Relaxed structures from a DFT study of an O vacancy in amorphous In-Ga-Zn oxide (In:Ga:Zn = 2:3:1)

They can include metastable forms and reference structures, such as a clean host or a free molecule. Learned potentials proposed many of the starting structures, and made any amorphous part.

A periodic cell (Ga36In24O101Zn12, charge +2), relaxed in HSE06:
173
Lattice="12.9499 0 0 0 12.9499 0 0 0 12.9499" pbc="T T T"
In 5.503 2.485 0.02
O 11.864 9.735 0.043
In 11.694 3.111 0.115
Ga 0.189 12.919 0.242
O 0.426 1.803 0.447
Zn 10.062 10.359 0.517
O 1.875 12.281 0.529
O 5.005 0.565 0.638
O 6.39 8.67 0.616
Zn 9.397 5.375 0.691
O 6.792 11.279 0.921
In 6.405 5.202 1.349
In 1.054 5.556 1.423
In 12.767 8.483 1.438
O 10.166 2.015 1.482
O 2.709 2.438 1.544
Ga 8.425 2.467 1.571
O 9.476 12.076 1.584
In 3.22 0.375 1.707
O 12.535 4.102 1.758
O 10.12 6.634 1.843
O 12.181 12.496 1.754
O 5.449 3.391 1.949
O 3.046 5.65 1.922
O 1.925 8.694 1.919
Ga 7.692 12.447 1.964
Ga 6.604 9.721 2.141
O 8.195 4.218 2.172
In 3.778 7.635 2.16
O 10.059 9.566 2.263
Ga 10.81 0.622 2.499
O 7.421 1.2 2.461
In 0.734 2.394 2.646
O 5.614 6.533 2.628
O 12.947 6.838 2.721
O 4.871 9.522 2.716
Ga 9.502 7.968 2.921
In 3.593 3.955 2.964
O 7.701 8.409 3.1
O 1.665 0.521 3.247
Zn 11.404 5.809 3.167
O 12.822 9.727 3.228
O 4.299 12.488 3.242
Ga 9.506 11.005 3.321
In 0.473 11.763 3.31
Zn 6.016 2.09 3.405
O 7.572 11.193 3.406
O 11.982 1.717 3.562
Ga 1.637 8.893 3.805
Ga 4.084 10.761 3.804
O 1.637 3.836 3.86
Ga 6.712 7.093 3.962
O 10.197 12.632 3.999
Ga 8.44 4.206 4.09
O 3.133 7.862 4.215
O 2.243 10.702 4.237
O 4.298 2.202 4.265
O 10.586 7.498 4.411
O 9.158 2.495 4.513
O 10.309 4.834 4.479
Zn 3.238 0.61 4.552
O 8.035 5.964 4.592
O 4.376 4.867 4.744
O 6.79 3.296 4.838
O 9.993 10.15 4.854
In 11.177 2.948 5.002
In 11.771 9.164 5.036
Zn 6.856 11.673 5.247
O 12.597 11.686 5.292
O 5.809 7.645 5.428
O 5.048 10.891 5.355
O 0.76 8.742 5.532
Ga 1.471 4.235 5.649
Ga 9.587 6.466 5.64
Ga 4.74 3.353 5.679
In 3.937 6.631 5.66
Ga 10.976 12.602 5.684
Ga 7.861 2.025 5.756
O 6.805 0.546 5.925
O 12.601 4.144 6.052
O 1.939 5.964 6.208
O 2.574 0.195 6.271
O 11.165 1.347 6.364
O 2.776 3.158 6.443
O 8.754 8.046 6.426
In 1.42 11.417 6.365
Ga 9.424 9.896 6.571
O 7.6 10.304 6.583
Ga 6.924 8.351 6.705
Ga 0.981 7.452 6.777
Ga 4.47 10.582 7.026
O 10.068 11.744 7.071
O 11.165 9.341 7.213
O 5.434 2.985 7.319
Ga 2.41 1.637 7.397
O 8.613 2.514 7.381
O 9.91 5.817 7.355
O 12.279 6.924 7.397
O 2.762 10.282 7.4
Zn 5.727 0.872 7.597
Ga 12.071 5.059 7.622
O 4.352 5.994 7.72
O 5.527 9.213 7.737
O 5.263 11.911 8.085
In 10.486 1.863 8.238
O 7.016 7.124 8.165
O 1.975 7.843 8.252
Zn 6.812 10.724 8.301
O 0.538 11.532 8.286
O 0.867 1.69 8.357
In 11.502 11.081 8.446
Ga 8.784 6.812 8.508
Ga 5.007 4.378 8.566
O 0.695 4.823 8.636
O 11.34 3.695 8.713
O 3.69 1.192 8.795
In 2.43 5.844 8.765
Ga 11.537 7.96 8.824
Ga 7.653 2.706 8.945
O 6.988 0.997 9.13
In 5.19 7.66 9.118
O 9.673 8.384 9.218
O 11.391 0.285 9.286
In 2.045 9.691 9.327
O 3.388 3.991 9.4
O 6.524 3.989 9.549
Zn 0.309 3.214 9.617
O 12.543 9.345 9.6
In 0.826 0.128 9.724
Zn 4.268 12.382 9.714
O 7.936 10.907 9.772
O 9.188 2.736 10.005
Ga 3.178 2.342 10.123
O 8.716 5.79 10.068
O 11.67 6.531 10.114
O 3.921 8.97 10.149
O 2.502 11.816 10.215
O 4.853 5.964 10.281
Ga 7.451 12.636 10.334
In 10.428 4.684 10.388
Ga 9.203 9.727 10.413
O 10.677 10.904 10.549
O 1.927 6.403 10.755
O 1.473 1.992 10.866
In 6.834 5.58 10.955
O 6.605 7.919 10.974
O 5.776 12.368 11.032
Ga 10.769 12.824 10.984
Ga 0.155 5.951 11.175
O 8.897 0.181 11.312
O 12.387 4.226 11.311
Ga 12.469 10.124 11.327
O 1.372 9.651 11.463
O 12.657 12.19 11.525
Ga 9.164 2.071 11.741
O 3.787 2.398 11.842
O 10.955 1.501 11.883
In 3.604 5.458 11.915
In 4.926 8.856 11.989
Zn 1.944 7.94 12.131
Zn 2.497 11.136 12.077
O 9.02 9.239 12.168
O 9.866 4.005 12.396
O 5.548 4.62 12.477
Ga 7.697 8.031 12.489
O 1.933 4.458 12.638
Ga 2.04 2.634 12.673
O 4.221 10.641 12.723
O 7.643 2.344 12.815
O 0.343 6.932 12.83
Ga 5.465 11.946 12.785
O 7.765 6.207 12.894
O 3.696 7.412 12.869

A periodic cell (Ga36In24O101Zn12, charge +2), relaxed in r2SCAN:
173
Lattice="12.9499 0 0 0 12.9499 0 0 0 12.9499" pbc="T T T"
O 7.84 6.308 0.024
O 11.737 9.684 0.004
O 0.26 6.99 0.206
In 11.55 3.211 0.268
Ga 0.301 12.892 0.344
Zn 9.985 10.396 0.486
O 0.234 1.896 0.567
O 6.348 8.791 0.595
O 4.963 0.74 0.675
Zn 9.466 5.554 0.755
O 6.755 11.385 1.002
In 6.475 5.148 1.196
O 1.501 11.62 1.155
O 3.058 5.517 1.406
O 10.078 2.055 1.532
O 2.602 2.472 1.546
In 2.996 0.206 1.555
Ga 8.306 2.495 1.567
O 5.418 3.354 1.625
In 12.202 8.402 1.616
O 9.515 11.993 1.586
O 12.11 12.616 1.809
O 12.426 4.31 1.881
In 1.062 5.745 1.923
O 10.33 6.805 1.864
O 1.938 8.486 1.909
Ga 7.799 12.455 2.009
In 3.929 7.711 2.111
Ga 6.636 9.798 2.142
O 8.199 4.257 2.197
O 10.202 9.525 2.274
O 7.415 1.183 2.525
Zn 5.505 1.41 2.549
O 5.617 6.454 2.549
Ga 10.863 0.777 2.599
In 0.759 2.495 2.701
In 3.663 3.949 2.751
O 4.942 9.541 2.815
Ga 9.503 8.005 3.045
O 7.709 8.408 3.032
O 12.906 6.978 3.105
In 0.556 11.659 3.136
O 4.31 12.539 3.082
O 1.643 0.575 3.267
Zn 11.418 5.737 3.253
O 12.826 9.648 3.274
Ga 9.646 11.026 3.332
O 7.67 11.149 3.417
O 12.008 1.874 3.634
O 1.621 4.244 3.646
Ga 1.603 8.765 3.79
Ga 4.098 10.839 3.807
Ga 6.7 7.092 3.883
O 4.42 2.18 3.962
O 10.216 12.697 4.033
Ga 8.459 4.233 4.095
O 3.106 7.655 4.086
O 2.285 10.628 4.195
Zn 3.196 0.742 4.441
O 9.238 2.481 4.425
O 10.254 4.872 4.544
O 8.064 6.039 4.537
O 10.589 7.535 4.5
O 4.432 4.777 4.594
O 10.005 10.118 4.877
In 11.184 3.029 5.112
O 7.002 3.422 5.122
Ga 5.194 3.255 5.247
In 11.848 9.181 5.165
Zn 6.927 11.559 5.218
O 12.652 11.717 5.229
O 5.828 7.662 5.367
O 5.046 11.003 5.377
Ga 1.377 4.36 5.545
In 3.981 6.538 5.584
O 0.857 8.706 5.596
Ga 8.031 1.932 5.679
Ga 9.598 6.479 5.675
Ga 11.086 12.688 5.691
O 6.974 0.467 5.821
O 2.166 2.799 5.966
O 12.516 4.38 6.031
O 3.006 0.128 6.222
O 1.991 5.972 6.205
In 1.485 11.607 6.318
O 11.265 1.422 6.454
O 8.776 8.03 6.562
Ga 9.45 10 6.633
O 7.601 10.299 6.645
Ga 6.897 8.392 6.688
Ga 1.142 7.469 6.899
O 4.893 2.604 7.013
Ga 4.355 10.738 7.043
O 10.1 11.851 7.045
Ga 3.015 1.778 7.142
O 11.197 9.47 7.287
O 8.648 2.475 7.365
O 10.022 5.861 7.393
O 2.652 10.326 7.431
Zn 6.008 0.604 7.459
O 12.395 7.07 7.532
O 4.466 5.931 7.556
O 5.411 9.265 7.633
Ga 12.031 5.198 7.674
O 0.493 12.049 8.127
Ga 4.913 4.231 8.173
O 6.98 7.255 8.227
O 5.187 11.969 8.207
In 10.479 1.951 8.329
Ga 8.808 6.965 8.45
O 2.209 7.784 8.382
Zn 6.662 10.621 8.408
In 11.564 11.288 8.47
O 0.696 4.862 8.617
O 2.842 1.138 8.83
Ga 7.633 2.695 8.915
O 3.301 3.83 8.93
O 11.338 3.804 8.855
Ga 11.626 8.125 8.895
In 5.021 7.692 9.002
O 7.053 0.948 9.081
In 2.483 5.796 9.052
O 6.446 4.056 9.151
O 9.751 8.446 9.254
O 11.429 0.425 9.356
In 2.128 9.705 9.458
O 12.719 9.548 9.572
O 8.028 10.934 9.632
In 1.088 0.2 9.789
Zn 0.171 3.58 9.916
Zn 4.315 12.704 9.945
O 9.085 2.853 10.039
O 8.643 5.875 9.989
O 4.051 9.166 10.11
Ga 3.149 2.507 10.182
O 4.503 6.04 10.2
O 11.674 6.722 10.268
O 2.577 11.726 10.263
Ga 7.506 12.596 10.335
Ga 9.255 9.802 10.412
In 10.349 4.829 10.498
O 10.726 10.972 10.541
O 4.661 1.623 10.749
O 1.238 2.16 10.661
In 6.673 5.686 10.665
O 6.497 7.86 10.989
O 1.828 6.141 11.055
O 5.917 12.095 11.088
Ga 10.849 12.929 11.064
O 8.933 0.193 11.318
Ga 12.507 10.219 11.392
Ga 0.04 6.194 11.467
O 12.346 4.428 11.56
O 1.378 9.675 11.624
O 12.66 12.237 11.61
Ga 9.084 2.093 11.743
O 10.898 1.675 11.865
O 3.139 3.481 11.939
In 4.904 9.08 11.971
In 3.573 5.614 12.149
O 8.922 9.318 12.149
O 5.635 4.73 12.249
Zn 2.41 11.29 12.218
O 2.187 0.486 12.526
In 5.296 2.567 12.51
O 9.785 4.149 12.464
Ga 7.627 8.056 12.466
Ga 1.879 2.322 12.665
O 7.572 2.357 12.794
O 3.709 7.64 12.897
Zn 1.818 8.315 12.905
O 4.146 10.819 12.894
Ga 5.463 12.077 12.851

A periodic cell (Ga36In24O101Zn12, charge +2), relaxed in HSE06:
173
Lattice="12.9499 0 0 0 12.9499 0 0 0 12.9499" pbc="T T T"
O 11.78 9.688 0.011
In 11.549 3.201 0.246
O 0.263 6.993 0.199
Ga 0.294 12.889 0.35
Zn 10.001 10.335 0.485
O 0.23 1.893 0.555
O 6.366 8.803 0.565
O 4.94 0.73 0.678
Zn 9.401 5.51 0.73
O 6.737 11.386 1.037
In 6.443 5.136 1.2
O 1.507 11.646 1.175
O 3.028 5.516 1.413
O 10.072 2.04 1.526
O 2.585 2.474 1.538
In 2.98 0.233 1.562
Ga 8.3 2.473 1.561
O 5.391 3.352 1.619
In 12.295 8.461 1.634
O 9.521 11.932 1.581
O 12.434 4.297 1.844
O 12.126 12.633 1.832
In 1.038 5.752 1.916
O 10.25 6.731 1.859
O 1.905 8.48 1.917
Ga 7.825 12.425 2.022
In 3.909 7.714 2.119
Ga 6.635 9.781 2.129
O 8.164 4.231 2.189
O 10.251 9.483 2.278
O 7.409 1.155 2.499
O 5.62 6.478 2.524
Ga 10.881 0.796 2.613
Zn 5.499 1.393 2.559
In 0.745 2.511 2.683
In 3.638 3.945 2.743
O 4.939 9.55 2.8
Ga 9.508 7.972 3.011
O 7.716 8.403 3.012
O 12.847 6.969 3.062
O 4.293 12.561 3.085
Zn 11.373 5.71 3.192
In 0.572 11.694 3.173
O 1.64 0.607 3.265
O 12.852 9.683 3.314
Ga 9.686 11.004 3.322
O 7.707 11.129 3.427
O 12.003 1.917 3.63
O 1.605 4.239 3.643
Ga 1.645 8.828 3.814
Ga 4.116 10.857 3.8
Ga 6.705 7.094 3.867
O 4.416 2.203 3.961
O 10.245 12.687 4.02
Ga 8.453 4.229 4.082
O 3.123 7.683 4.089
O 2.31 10.645 4.179
Zn 3.18 0.775 4.449
O 9.229 2.486 4.43
O 10.243 4.863 4.537
O 8.055 6.029 4.525
O 10.567 7.524 4.492
O 4.425 4.8 4.562
O 10.071 10.132 4.879
In 11.172 3.037 5.118
O 6.993 3.424 5.103
Ga 5.187 3.289 5.235
In 11.85 9.105 5.162
Zn 6.946 11.539 5.215
O 12.716 11.823 5.255
O 5.841 7.653 5.356
O 5.052 11.005 5.379
Ga 1.366 4.36 5.543
In 3.984 6.542 5.572
O 0.854 8.671 5.584
Ga 8.019 1.948 5.68
Ga 9.583 6.47 5.665
Ga 11.093 12.695 5.689
O 6.996 0.459 5.815
O 2.139 2.807 5.994
O 12.508 4.376 6.038
O 3.02 0.176 6.238
O 1.998 5.972 6.187
In 1.484 11.714 6.403
O 11.215 1.438 6.45
O 8.783 8.032 6.542
Ga 9.475 9.99 6.616
Ga 6.91 8.385 6.675
O 7.622 10.289 6.653
Ga 1.14 7.45 6.898
O 4.874 2.689 6.999
Ga 4.362 10.719 7.041
O 10.121 11.834 7.03
Ga 3.048 1.828 7.157
O 11.216 9.473 7.29
O 8.608 2.472 7.376
O 10.009 5.862 7.384
O 2.644 10.371 7.441
Zn 6.1 0.51 7.471
O 4.473 5.965 7.548
O 12.39 7.066 7.529
O 5.413 9.247 7.624
Ga 12.031 5.197 7.677
Ga 4.905 4.271 8.178
O 6.997 7.27 8.218
O 5.203 11.934 8.216
O 0.478 12.102 8.197
In 10.444 1.964 8.324
O 2.186 7.784 8.385
Zn 6.676 10.583 8.418
Ga 8.814 6.956 8.453
In 11.556 11.303 8.479
O 0.69 4.88 8.631
O 2.877 1.162 8.839
Ga 7.606 2.696 8.929
O 11.325 3.805 8.852
O 3.298 3.861 8.941
Ga 11.635 8.134 8.89
In 5.044 7.673 8.997
O 7.057 0.938 9.105
In 2.469 5.815 9.08
O 6.43 4.064 9.163
O 9.758 8.44 9.245
O 11.309 0.406 9.332
In 2.148 9.7 9.464
O 12.728 9.554 9.574
O 8.016 10.917 9.669
In 1.162 0.198 9.839
Zn 0.16 3.579 9.913
O 9.067 2.851 10.034
O 8.634 5.867 9.992
Zn 4.347 12.722 9.953
O 4.055 9.124 10.105
Ga 3.161 2.535 10.188
O 4.5 6.04 10.202
O 11.673 6.723 10.263
O 2.616 11.715 10.27
Ga 9.268 9.788 10.411
Ga 7.517 12.587 10.363
In 10.344 4.832 10.487
O 1.244 2.159 10.648
O 10.732 10.96 10.55
In 6.671 5.67 10.693
O 4.664 1.653 10.769
O 6.489 7.841 10.981
O 1.824 6.151 11.072
O 5.926 12.123 11.118
Ga 10.836 12.931 11.058
O 8.931 0.193 11.347
Ga 12.52 10.227 11.386
Ga 0.029 6.195 11.468
O 12.335 4.433 11.551
O 1.392 9.679 11.618
O 12.661 12.244 11.607
Ga 9.086 2.103 11.739
O 10.897 1.673 11.856
O 3.111 3.49 11.939
In 4.902 9.052 11.964
O 8.944 9.267 12.136
In 3.566 5.604 12.152
Zn 2.42 11.284 12.237
O 5.608 4.719 12.256
O 9.788 4.124 12.438
Ga 7.625 8.036 12.448
O 2.178 0.483 12.52
In 5.301 2.557 12.525
Ga 1.871 2.315 12.656
O 7.57 2.363 12.79
O 7.788 6.276 12.937
O 3.717 7.625 12.914
Zn 1.826 8.286 12.881
O 4.162 10.791 12.871
Ga 5.458 12.065 12.871

A periodic cell (Ga36In24O101Zn12), relaxed in r2SCAN:
173
Lattice="12.9499 0 0 0 12.9499 0 0 0 12.9499" pbc="T T T"
O 11.737 9.669 0.03
In 11.615 3.218 0.198
O 7.908 6.364 0.179
O 0.273 6.923 0.162
Ga 0.364 12.903 0.307
Zn 9.969 10.361 0.443
O 0.241 1.889 0.602
O 6.308 8.767 0.603
O 4.987 0.751 0.709
Zn 9.568 5.608 0.793
O 6.708 11.356 0.955
In 6.525 5.146 1.249
O 1.514 11.613 1.195
O 3.117 5.53 1.427
O 9.409 12.083 1.436
O 10.136 2.089 1.626
In 12.267 8.337 1.566
In 2.966 0.261 1.686
O 2.526 2.485 1.659
Ga 8.338 2.512 1.653
O 5.445 3.362 1.699
O 12.421 4.374 1.813
O 12.142 12.59 1.757
In 1.109 5.71 1.906
O 10.426 6.913 1.873
O 1.915 8.455 1.86
Ga 7.67 12.475 1.961
In 3.925 7.702 2.099
Ga 6.573 9.789 2.13
Ga 10.593 0.434 2.179
O 8.267 4.28 2.226
O 10.065 9.616 2.251
O 7.409 1.188 2.574
O 5.638 6.482 2.558
Zn 5.469 1.347 2.655
In 0.56 2.507 2.799
In 3.674 3.941 2.793
O 4.904 9.543 2.847
Ga 9.499 8.049 3.048
O 4.356 12.526 3.046
O 0.062 6.971 3.139
O 7.695 8.45 3.062
In 0.565 11.595 3.119
O 12.787 9.589 3.229
O 1.544 0.582 3.347
Zn 11.467 5.816 3.315
Ga 9.496 10.99 3.362
O 7.594 11.209 3.4
O 1.663 4.294 3.648
Ga 1.554 8.66 3.756
Ga 4.058 10.883 3.811
Ga 6.707 7.102 3.903
O 10.232 12.644 3.876
O 4.409 2.169 4.059
Ga 8.568 4.244 4.116
O 3.086 7.604 4.067
O 2.253 10.564 4.172
O 9.356 2.477 4.392
O 10.326 4.888 4.549
O 8.115 6.077 4.505
O 10.604 7.566 4.496
O 4.53 4.782 4.604
Zn 2.851 1.189 4.71
In 11.433 2.921 4.677
O 9.957 10.113 4.87
O 7.139 3.425 5.09
In 11.838 9.227 5.161
O 12.564 11.512 5.177
Zn 6.875 11.694 5.248
Ga 5.316 3.266 5.271
O 5.814 7.661 5.383
O 5 11.09 5.383
Ga 1.355 4.372 5.524
In 3.975 6.511 5.595
O 0.853 8.732 5.624
Ga 11.032 12.547 5.575
Ga 8.196 1.962 5.732
Ga 9.602 6.508 5.683
O 7.039 0.554 5.875
O 2.253 2.844 5.987
O 12.519 4.299 6.048
O 11.396 1.307 6.089
O 1.972 5.989 6.19
O 2.391 0.186 6.263
In 1.385 11.341 6.307
O 8.745 8.082 6.52
Ga 9.415 9.971 6.623
O 7.574 10.345 6.585
Ga 6.882 8.421 6.689
Ga 1.112 7.459 6.927
O 5.222 2.729 7.028
O 10.079 11.817 6.986
Ga 4.388 10.759 7.062
Ga 1.955 1.665 7.349
O 11.169 9.444 7.274
O 8.934 2.427 7.391
O 9.949 5.903 7.399
O 2.718 10.254 7.422
Zn 5.889 0.86 7.461
O 12.348 7.044 7.512
O 4.444 5.94 7.595
Ga 12.067 5.162 7.665
O 5.454 9.309 7.667
In 11.034 1.914 8.028
O 5.209 12.067 8.138
Ga 4.982 4.197 8.174
O 6.979 7.256 8.213
O 0.522 11.718 8.24
O 0.356 1.806 8.326
Zn 6.708 10.766 8.324
O 2.134 7.792 8.424
Ga 8.789 6.958 8.486
In 11.498 11.227 8.486
O 0.732 4.91 8.632
O 2.946 1.129 8.849
O 11.301 3.843 8.806
Ga 7.833 2.715 8.867
Ga 11.599 8.06 8.93
O 7.091 1.019 9.049
O 3.397 3.862 9.037
In 5.045 7.714 9.021
O 6.572 4.083 9.106
In 2.541 5.799 9.064
O 9.726 8.464 9.249
O 11.214 0.284 9.297
In 2.074 9.762 9.448
O 12.644 9.463 9.635
O 8.043 10.981 9.603
In 1.053 0.244 9.728
Zn 0.279 3.403 9.733
Zn 4.286 12.742 9.884
O 8.677 5.955 10.072
O 4.009 9.161 10.1
Ga 3.226 2.478 10.213
O 9.016 3.018 10.217
O 4.559 6.069 10.24
O 11.664 6.669 10.278
O 2.555 11.76 10.279
Ga 7.466 12.653 10.29
Ga 9.206 9.806 10.412
In 10.348 4.775 10.491
In 6.698 5.637 10.629
O 10.691 10.943 10.628
O 4.733 1.617 10.805
O 1.391 2.178 10.83
O 6.511 7.857 10.996
O 5.892 12.082 11.047
Ga 10.778 12.905 11.045
O 1.88 6.13 11.076
O 8.863 0.194 11.344
O 12.397 4.323 11.445
Ga 0.075 6.085 11.407
Ga 12.491 10.216 11.405
O 1.369 9.694 11.634
O 12.662 12.249 11.591
Ga 9.047 2.071 11.773
O 10.854 1.598 11.943
In 4.902 9.084 11.944
O 3.274 3.477 12.07
O 8.87 9.324 12.145
In 3.638 5.596 12.167
Zn 2.415 11.312 12.227
O 5.731 4.744 12.285
O 9.87 4.207 12.533
Ga 7.607 8.035 12.489
O 2.238 0.481 12.641
In 5.33 2.58 12.573
Ga 1.93 2.338 12.722
Zn 1.828 8.25 12.825
Ga 5.409 12.109 12.81
O 7.604 2.352 12.897
O 3.723 7.636 12.884
O 4.144 10.804 12.873

A periodic cell (Ga36In24O101Zn12), relaxed in HSE06:
173
Lattice="12.9499 0 0 0 12.9499 0 0 0 12.9499" pbc="T T T"
O 11.753 9.646 0.023
In 11.643 3.189 0.15
O 7.91 6.368 0.225
O 0.271 6.914 0.16
Ga 0.363 12.872 0.304
Zn 9.98 10.329 0.442
O 0.25 1.835 0.571
O 6.322 8.782 0.581
O 4.984 0.749 0.708
Zn 9.58 5.611 0.807
O 6.696 11.361 0.975
O 1.514 11.608 1.205
In 6.524 5.144 1.265
O 3.097 5.523 1.435
O 9.409 12.074 1.444
O 10.136 2.069 1.601
Ga 8.347 2.509 1.647
In 12.282 8.327 1.567
In 2.95 0.256 1.693
O 2.523 2.462 1.655
O 5.429 3.373 1.695
O 12.527 4.275 1.719
O 12.143 12.565 1.757
In 1.089 5.678 1.89
O 10.437 6.92 1.901
O 1.91 8.451 1.869
Ga 7.676 12.47 1.968
In 3.904 7.684 2.115
Ga 6.559 9.785 2.117
Ga 10.602 0.427 2.169
O 8.259 4.269 2.23
O 10.062 9.62 2.255
O 7.401 1.188 2.546
Zn 5.46 1.339 2.649
O 5.638 6.494 2.551
In 0.544 2.506 2.769
In 3.661 3.928 2.784
O 4.894 9.537 2.837
Ga 9.49 8.063 3.048
O 4.34 12.512 3.03
O 0.072 6.95 3.119
O 7.687 8.464 3.054
In 0.568 11.588 3.121
O 12.788 9.579 3.233
O 1.529 0.582 3.343
Ga 9.501 11.005 3.353
O 7.605 11.222 3.409
Zn 11.449 5.941 3.468
O 1.666 4.272 3.64
Ga 1.562 8.67 3.766
Ga 4.05 10.877 3.806
Ga 6.7 7.121 3.898
O 10.249 12.653 3.869
O 4.408 2.17 4.058
Ga 8.574 4.256 4.115
O 3.089 7.61 4.079
O 2.248 10.557 4.172
O 9.354 2.493 4.397
O 8.112 6.092 4.48
O 10.583 7.585 4.517
O 4.511 4.779 4.596
O 10.32 4.891 4.577
Zn 2.82 1.216 4.71
In 11.43 2.925 4.664
O 9.989 10.145 4.858
O 7.14 3.446 5.088
In 11.841 9.248 5.168
O 12.581 11.519 5.183
Zn 6.86 11.717 5.246
Ga 5.319 3.274 5.258
O 5.808 7.654 5.384
O 4.983 11.094 5.381
Ga 1.371 4.37 5.505
In 3.978 6.503 5.593
O 0.831 8.696 5.617
Ga 11.043 12.558 5.566
Ga 8.194 1.988 5.736
Ga 9.531 6.558 5.713
O 7.038 0.581 5.87
O 2.25 2.846 5.999
O 12.54 4.305 6.033
O 11.392 1.321 6.088
O 1.979 5.986 6.183
O 2.372 0.206 6.268
In 1.376 11.377 6.336
O 8.7 8.155 6.428
Ga 9.403 9.989 6.593
O 7.565 10.39 6.592
Ga 6.867 8.456 6.676
Ga 1.102 7.441 6.926
O 5.233 2.755 7.019
O 10.097 11.814 6.969
Ga 4.38 10.763 7.063
O 11.151 9.44 7.274
Ga 1.946 1.676 7.36
O 8.93 2.429 7.397
O 9.848 5.955 7.414
O 2.704 10.275 7.43
Zn 5.9 0.873 7.46
O 12.342 7.008 7.53
O 4.453 5.952 7.598
Ga 12.152 5.127 7.672
O 5.444 9.318 7.668
In 11.029 1.917 8.022
O 5.203 12.076 8.129
Ga 4.992 4.208 8.171
O 6.99 7.306 8.209
O 0.493 11.741 8.245
O 0.353 1.797 8.347
Zn 6.706 10.786 8.322
O 2.111 7.781 8.426
In 11.487 11.224 8.479
O 0.786 4.879 8.639
Ga 8.758 6.945 8.556
O 2.949 1.144 8.848
O 11.298 3.858 8.775
Ga 7.838 2.724 8.874
Ga 11.587 8.046 8.933
In 5.075 7.709 9.026
O 7.095 1.03 9.056
O 3.424 3.878 9.057
O 6.579 4.095 9.108
In 2.564 5.809 9.085
O 11.163 0.282 9.271
O 9.718 8.453 9.261
In 2.097 9.736 9.455
O 12.635 9.45 9.633
O 8.024 10.979 9.625
In 1.087 0.234 9.723
Zn 0.294 3.382 9.744
Zn 4.298 12.749 9.887
O 8.655 5.942 10.126
O 4.018 9.125 10.106
Ga 3.239 2.486 10.216
O 9.024 3.027 10.219
O 4.558 6.077 10.251
O 11.664 6.654 10.282
O 2.564 11.744 10.256
Ga 7.469 12.662 10.296
Ga 9.205 9.81 10.41
In 10.354 4.775 10.483
O 10.69 10.944 10.614
In 6.677 5.612 10.657
O 4.739 1.635 10.817
O 1.419 2.15 10.831
O 6.51 7.823 11.01
Ga 10.777 12.905 11.021
O 1.883 6.121 11.084
O 5.898 12.114 11.059
O 8.867 0.2 11.342
O 12.411 4.308 11.409
Ga 0.077 6.072 11.409
Ga 12.497 10.206 11.396
O 1.377 9.686 11.622
O 12.662 12.233 11.582
Ga 9.051 2.07 11.767
O 10.854 1.595 11.918
In 4.899 9.049 11.952
O 3.269 3.472 12.083
O 8.877 9.305 12.135
In 3.63 5.584 12.18
Zn 2.428 11.307 12.214
O 5.721 4.746 12.307
O 9.923 4.23 12.53
Ga 7.614 8.019 12.489
O 2.26 0.447 12.642
In 5.324 2.578 12.587
Ga 1.943 2.3 12.721
Zn 1.828 8.242 12.831
O 4.159 10.787 12.838
Ga 5.408 12.105 12.816
O 7.616 2.376 12.888
O 3.724 7.618 12.901
